Relaxed structures from a DFT study of these cases:
- a full inhibitor layer of butanal (bound by butanal → C4H8O*, opening a bond of the surface) on amorphous Si3N4 with 4.3 NH2 and 4.3 NH per nm²
- an inhibitor layer of butanal (bound by butanal → C4H8O*, opening a bond of the surface) on amorphous Si3N4 with 4.3 NH2 and 4.3 NH per nm²

They can include metastable forms and reference structures, such as a clean host or a free molecule. Learned potentials proposed many of the starting structures, and made any amorphous part.

A slab (H28N46Si31), relaxed in r2SCAN+rVV10 with the first 39 atoms held:
105
Lattice="10.7284 0 0 0.5929 10.8538 0 0 0 27.5" pbc="T T F"
H 2.188 4.547 6
H 5.754 2.33 6.18
H 10.494 4.261 6.169
H 3.997 7.335 6.398
H 6.981 8.052 6.417
H 3.483 2.948 6.589
H 6.258 10.457 6.727
H 5.228 4.859 6.786
Si 1.007 4.577 6.898
H 1.956 8.568 7.009
H 10.335 1.802 7.178
N 3.734 6.919 7.282
Si 5.192 1.868 7.478
N 3.711 2.662 7.536
N 8.811 6.255 7.483
H 2.967 10.382 7.474
N 5.474 0.144 7.553
H 8.732 0.884 7.605
H 11.187 8.916 7.608
N 0.959 6.191 7.706
Si 7.428 7.49 7.714
N 8.138 0.096 7.828
Si 4.791 5.75 7.882
Si 2.231 7.385 7.867
N 10.335 8.554 8.019
N 1.193 3.546 8.275
Si 10.277 6.88 8.401
N 3.258 10.443 8.433
Si 10.619 2.415 8.501
N 6.178 6.616 8.522
Si 6.697 0.455 8.707
N 6.376 2.136 8.839
Si 2.889 3.427 8.774
Si 9.291 9.658 8.783
Si 8.696 4.95 8.914
N 7.897 8.588 8.904
N 9.094 3.269 8.985
N 3.942 4.813 9.137
N 2.371 7.853 9.543
Si 2.262 0.796 9.616
N 0.541 1.136 9.557
Si 3.484 9.262 9.631
Si 7.498 3.028 9.839
N 9.796 5.969 9.783
N 7.276 4.741 9.896
N 3.079 2.261 9.997
N 4.979 8.627 9.998
Si 6.638 8.919 10.038
Si 6.423 6.199 10.215
N 7.104 10.531 10.345
N 9.649 10.519 10.316
Si 3.922 5.09 10.826
N 3.425 10.56 10.811
Si 10.532 0.266 10.9
Si 1.964 7.063 11.103
N 7.031 7.591 11.1
N 5.012 6.282 11.248
N 2.298 5.337 11.284
Si 10.029 5.746 11.438
N 7.793 2.456 11.458
Si 8.428 10.336 11.51
Si 3.653 2.448 11.624
N 4.638 3.788 11.601
Si 4.703 7.944 11.613
N 0.964 9.675 11.613
N 10.509 4.113 11.79
N 11.107 7.046 11.757
N 3.036 7.986 12.143
N 4.739 1.269 12.25
N 10.499 1.357 12.264
Si 9.445 2.757 12.272
Si 4.374 10.706 12.269
Si 1.428 4.235 12.366
Si 10.637 8.57 12.423
N 8.96 8.859 12.373
Si 6.457 1.771 12.545
H 5.113 4.004 12.474
N 8.733 6.03 12.519
Si 7.915 7.512 12.542
N 2.217 2.7 12.575
N 5.259 9.277 12.588
Si 2.142 9.357 12.841
N 7.388 0.384 12.897
H 8.515 5.306 13.192
Si 1.279 1.388 13.265
N 2.94 10.816 13.328
H 5.767 9.12 13.452
H 7.896 10.684 13.736
N 6.226 2.892 13.822
N 9.086 3.184 13.924
N 0.863 8.79 13.873
N 1.305 4.842 13.997
N 7.027 7.629 14.033
H 0.964 5.795 14.057
H 7.059 3.315 14.216
H 6.39 6.868 14.238
H 9.848 3.745 14.298
H 8.983 2.376 14.53
H 5.51 2.686 14.503
H 2.169 4.783 14.523
H 0.971 8.125 14.623
H 7.615 7.776 14.844
N 0.858 1.662 14.907
H 0.771 2.621 15.21
H 1.425 1.137 15.556
